Li2Ca2AsP (P-4m2)

Li2Ca2AsP was derived from NaCaP (F-43m; itself a constructed crystal) by replacing 50% of the P by As in an ordered pattern, then replacing Na by Li.

We optimised the atoms and lattice with plane-wave r2SCAN in our DFT code, keeping the symmetry. We then ran the hybrid HSE06 (our DFT code) on the result. For comparison we relaxed it with PBEsol (our DFT code) and the machine-learned potential PET-OMat-S.

Computing times, on virtual CPUs of a shared AMD EPYC server
Method | k-points | One run
r2SCAN (our DFT code) | 6×6×4 | 34 s on 1 CPU
PBEsol (our DFT code) | 6×6×4 | 18 s on 1 CPU
MN15-L (VASP) | 6×6×4 | not given
r2SCAN+D3(BJ) (our DFT code) | 6×6×4 | 22 s on 1 CPU
B3PW91 (VASP) | 3×3×2 | not given
HSE06 (our DFT code) | 3×3×2 | 25 s on 1 CPU
PET-OMat-S | n/a | under 1 s on 1 CPU
One run is the wall time to compute the 6-atom cell from scratch, at fixed geometry with those k-points, plus any analysis of its bands, orbitals and charges, which differs between methods.

The formation energy's elemental references include orthorhombic P.

The crystal is tetragonal (P-4m2). Its primitive cell in fractional coordinates:
a, b, c = 4.645, 4.645, 6.571 Å; α, β, γ = 90°, 90°, 90°
Li 0 0 0.0031
Li 0.5 0.5 0.4969
As 0 0.5 0.25
P 0.5 0 0.75
Ca 0 0 0.508
Ca 0.5 0.5 0.992

Property | Method and value
Band gap (eV) | r2SCAN gives 2.12, HSE06 gives 2.43, PBEsol gives 1.70
Formation energy (eV/atom) | r2SCAN gives −1.127, PBEsol gives −0.966, PET-OMat-S gives −0.966
Volume per atom (Å³) | r2SCAN gives 23.63, PBEsol gives 22.98, PET-OMat-S gives 23.71
Mean static permittivity | r2SCAN gives 9.9, PBEsol gives 10.5
Bulk modulus (GPa) | PBEsol gives 42, PET-OMat-S gives 37
Long-wavelength refractive index | r2SCAN gives 2.40, PBEsol gives 2.55
Shear modulus (GPa) | PBEsol gives 19, PET-OMat-S gives 18
Debye temperature from elasticity (K) | PBEsol gives 328, PET-OMat-S gives 322

In r2SCAN the gap is indirect; the valence edge is mainly As p. The cohesive energies that follow leave out zero-point motion and spin-orbit coupling. Auxiliary-field quantum Monte Carlo (AFQMC, in our DFT code with VASP) gives a cohesive energy of 3.28 ± 0.05 eV/atom at the r2SCAN geometry, while PBEsol gives 3.45, r2SCAN gives 3.40, Hartree-Fock gives 2.08 and the RPA on Hartree-Fock's orbitals gives 3.03.

At 0 K, r2SCAN finds no imaginary vibration at the zone centre.